Relaxed structures from a DFT study of these cases, among others:
- the reaction HCl(g) → HCl(surface, split or whole) on a rearranged form of bare β-Ga2O3(010), after adsorbing 0.7 HCl per nm²
- the reaction HCl(g) → HCl(surface, split or whole) on a rearranged form of bare β-Ga2O3(010), after adsorbing 2.9 HCl per nm²
- the removal of one surface atom as H2O(g) on a rearranged form of bare β-Ga2O3(010), after adsorbing 2.9 HCl per nm²
- the reaction HCl(g) → HCl(surface, split or whole) on a rearranged form of bare β-Ga2O3(010), after adsorbing 5.1 HCl per nm²
- the removal of one surface atom as GaCl3(g) on a rearranged form of bare β-Ga2O3(010), after adsorbing 5.1 HCl per nm²
- the removal of one surface atom as H2O(g) on a rearranged form of bare β-Ga2O3(010), after adsorbing 5.1 HCl per nm²
- the reaction HCl(g) → HCl(surface, split or whole) on a rearranged form of bare β-Ga2O3(010), after adsorbing 7.3 HCl per nm²
- the removal of one surface atom as GaCl3(g) on a rearranged form of bare β-Ga2O3(010), after adsorbing 7.3 HCl per nm²

They can include metastable forms and reference structures, such as a clean host or a free molecule. Learned potentials proposed many of the starting structures, and made any amorphous part.

A coverage's candidates (Cl21Ga48H21O72), relaxed in r2SCAN+rVV10 with the first 40 atoms held:
162
Lattice="11.595 0 0 -2.9132 11.8541 0 0 0 27" pbc="T T F"
O 1.456 0.069 2.014
O 7.253 0.069 2.014
O 1.499 3.641 2.036
O 7.296 3.641 2.036
O 4.134 3.983 2
O 9.931 3.983 2
O -1.263 7.878 2.001
O 4.535 7.878 2.001
O 1.372 8.219 2.036
O 7.17 8.219 2.036
O 1.416 11.791 2.014
O 7.213 11.791 2.014
Ga 1.415 1.8 2.404
Ga 7.213 1.8 2.404
Ga -0.049 4.481 2.366
Ga 5.748 4.481 2.366
Ga 2.92 7.38 2.366
Ga 8.718 7.38 2.366
Ga 1.456 10.06 2.404
Ga 7.253 10.06 2.404
Ga 4.34 0.983 3.488
Ga 10.137 0.983 3.488
Ga 3.006 4.064 3.47
Ga 8.803 4.064 3.47
Ga -0.135 7.796 3.471
Ga 5.663 7.796 3.471
Ga -1.469 10.877 3.488
Ga 4.329 10.877 3.488
O 0.099 5.854 3.574
O 5.896 5.854 3.574
O 2.772 6.006 3.574
O 8.57 6.006 3.574
O 0.068 2.008 3.723
O 5.866 2.008 3.723
O 2.818 2.07 3.684
O 8.616 2.07 3.684
O 0.053 9.79 3.684
O 5.85 9.79 3.684
O 2.803 9.852 3.722
O 8.6 9.852 3.722
O 4.253 4.052 4.977
O 4.284 0.044 5.113
O 1.575 3.9 5.071
O 7.387 3.853 5.125
O 9.969 4.103 5.078
Ga 5.861 4.899 5.149
O -1.311 7.78 5.067
O 4.47 7.771 5.066
O 7.044 7.939 5.092
O 1.277 7.991 5.083
O 4.375 11.841 5.123
O 10.083 0.008 5.157
Ga 1.469 1.873 5.196
Ga 0.01 4.928 5.213
Ga 2.827 6.978 5.166
Ga 8.649 6.987 5.158
Ga 7.281 9.913 5.209
Ga 1.465 9.979 5.199
O -1.49 11.817 5.159
Ga 7.093 1.898 5.251
Ga 3.092 4.046 6.425
O 2.82 2.174 6.537
Ga 8.81 4.062 6.587
O 2.758 5.883 6.605
O 8.511 5.946 6.642
Ga 5.564 7.717 6.618
Ga -0.148 7.832 6.612
O 5.821 9.737 6.647
O 0.034 9.785 6.616
Ga 4.29 10.782 6.625
Ga 4.289 1.072 6.666
O 5.895 1.958 6.741
O 8.509 2.074 6.726
O 5.773 5.802 6.709
O 0 5.932 6.737
O 8.444 9.763 6.693
O 2.683 9.96 6.672
Ga -1.572 10.733 6.69
Ga 9.906 0.886 6.755
Cl 0.028 2.283 7.028
O 4.256 7.632 8.043
O -1.529 7.878 8.047
O 3.978 0.014 8.135
O 7.37 0.031 8.128
O 4.056 4.01 8.112
O 1.227 7.982 8.052
Ga 1.492 9.909 8.145
O 7.338 3.877 8.184
O 9.984 4.267 8.155
Ga 5.725 4.765 8.223
Ga 8.504 6.929 8.185
O 6.907 7.842 8.152
Ga 7.152 9.784 8.176
O -1.803 11.646 8.242
Ga 7.087 1.927 8.303
Ga 2.579 6.76 8.271
O 7.309 11.705 8.268
H 8.341 11.792 8.405
Ga -0.146 5.344 8.498
O 1.654 5.056 8.875
H 4.065 11.39 8.893
Ga 2.523 0.283 9.227
Ga 2.885 3.836 9.526
O 5.718 9.599 9.462
O 0.058 9.908 9.52
O 2.11 2.15 9.602
Ga 8.862 3.986 9.586
O 8.509 2.161 9.706
Ga 5.18 7.792 9.65
O 5.704 5.835 9.773
O 8.378 5.868 9.763
Ga -0.889 8.292 9.782
Cl 2.856 10.23 9.947
Cl 5.523 2.038 9.964
O -0.506 6.46 9.967
H 1.37 2.119 10.231
H 7.493 5.993 10.158
Cl 8.663 9.388 10.213
H 0.602 9.961 10.329
H 5.691 10.153 10.264
H 5.216 5.386 10.494
Cl 3.107 7.138 10.617
O 10.243 4.165 10.898
O 2.311 0.008 11.127
O 3.648 4.159 11.15
H -1.23 11.132 11.259
Ga 8.695 1.432 11.372
H 10.536 3.372 11.38
H 3.24 4.94 11.559
Cl 10.962 1.299 11.656
Ga -0.79 5.834 11.699
Cl 6.223 7.903 11.859
Cl -0.254 8.441 12.032
Cl 5.292 11.266 11.987
H 3.253 3.075 12.138
Cl 0.998 5.167 12.732
Ga 2.977 0.536 12.823
O 2.786 2.405 12.769
Cl 7.892 2.794 12.836
Cl 9.094 6.187 13.002
Cl 2.12 11.851 12.97
H 2.584 2.836 13.647
H 10.41 0.422 13.722
Cl 4.945 5.289 13.926
Ga 5.244 7.423 13.869
Cl 3.278 8.385 13.917
Cl -1.315 11.605 14.242
H -1.465 6.911 14.644
H 6.501 0.165 14.67
O 10.123 0.551 14.653
H 9.153 0.342 14.766
H 10.304 1.547 14.902
H 2.447 6.83 14.99
Cl 6.64 8.281 15.237
Cl 10.618 3.312 15.298
H 0.446 3.289 15.406
Cl 2.176 3.409 15.535
H 2.088 5.266 15.534
H 0.993 6.527 15.609
O 1.961 6.287 15.672
Cl -0.852 7.39 15.713
Cl 4.417 11.819 15.653
